Relaxed point defects in LiLuTe2 (P-3m1)

Each is one defect in a periodic cell, named by the atoms that it adds and removes. Nearby atoms may have rearranged, and its site needn't be the most stable one. Unless it was free, the lattice is the bulk crystal's, which may come from another functional.

One interstitial H atom (HLi3Lu3Te6), relaxed in r2SCAN with the lattice free:
13
Lattice="0 -0.0001 7.273 6.2464 3.6064 0 -6.2464 3.6064 0.0001" pbc="T T T"
Li -2.162 3.724 0.122
Li 2.161 3.724 0.122
Li -0.001 7.193 0.122
Te -0.001 2.476 1.563
Te -4.165 2.476 2
Te 4.164 2.476 2
Lu -0.001 0.292 3.729
Lu -1.892 3.568 3.729
Lu 1.891 3.568 3.729
H -0.001 2.476 4.228
Te -4.039 4.808 5.554
Te 4.038 4.808 5.554
Te -0.001 5.025 5.554
